Relaxed crystal structures

KCu2S3 (Cmcm), relaxed in r2SCAN:
{"group": "Cmcm", "cell": {"a": 6.924, "b": 13.776, "c": 5.252}, "sites": [["K", "4c", 0, 0.2288, 0.25], ["Cu", "8e", 0.3085, 0, 0], ["S", "4c", 0, 0.6027, 0.25], ["S", "8g", 0.1514, 0.8902, 0.25]]}

KCu2S3 (P21/c), relaxed in r2SCAN:
{"group": "P2_1/c", "cell": {"a": 7.049, "b": 5.583, "c": 16.742, "beta": 123.47}, "sites": [["K", "4e", 0.478, 0.4629, 0.3591], ["Cu", "4e", 0.0021, 0.2391, 0.1333], ["Cu", "4e", -0.0119, 0.7216, 0.1285], ["S", "4e", 0.238, -0.0294, 0.2399], ["S", "4e", 0.7447, 0.4711, 0.1246], ["S", "4e", 0.0379, 0.1885, 0.0077]]}

KCu2S3 (Cmcm), relaxed in HSEsol:
{"group": "Cmcm", "cell": {"a": 6.824, "b": 13.786, "c": 5.207}, "sites": [["K", "4c", 0, 0.2286, 0.25], ["Cu", "8e", 0.3095, 0, 0], ["S", "4c", 0, 0.6036, 0.25], ["S", "8g", 0.1503, 0.8899, 0.25]]}

KCu2S3 (P21/c), relaxed in HSEsol:
{"group": "P2_1/c", "cell": {"a": 6.996, "b": 5.59, "c": 16.654, "beta": 123.79}, "sites": [["K", "4e", 0.4802, 0.4723, 0.3572], ["Cu", "4e", -0.0065, 0.2453, 0.1313], ["Cu", "4e", -0.017, 0.7277, 0.1281], ["S", "4e", 0.2348, -0.0209, 0.2404], ["S", "4e", 0.7376, 0.4795, 0.1254], ["S", "4e", 0.0305, 0.1868, 0.0064]]}

CuPdS2 (Pmna), relaxed in r2SCAN:
{"group": "Pmna", "cell": {"a": 6.075, "b": 4.818, "c": 5.016}, "sites": [["Cu", "2a", 0, 0, 0], ["Pd", "2c", 0.5, 0.5, 0], ["S", "4g", 0.25, 0.2417, 0.25]]}

CuPdS2 (C2/m), relaxed in r2SCAN:
{"group": "C2/m", "cell": {"a": 12.69, "b": 3.499, "c": 6.658, "beta": 107.78}, "sites": [["Cu", "4i", 0.1732, 0, 0.3922], ["Pd", "4i", 0.3931, 0, 0.2089], ["S", "4i", 0.0049, 0, 0.1664], ["S", "4i", 0.2254, 0, 0.7416]]}

CuAlS2 (I-42d), relaxed in HSEsol:
{"group": "I-42d", "cell": {"a": 5.28, "c": 10.414}, "sites": [["Cu", "4a", 0, 0, 0], ["Al", "4b", 0, 0, 0.5], ["S", "8d", 0.2577, 0.25, 0.125]]}

Cu3AsS4 (I-42m), relaxed in r2SCAN:
{"group": "I-42m", "cell": {"a": 5.26, "c": 10.48}, "sites": [["Cu", "2a", 0, 0, 0], ["Cu", "4d", 0, 0.5, 0.25], ["As", "2b", 0, 0, 0.5], ["S", "8i", 0.2532, 0.2532, 0.1258]]}
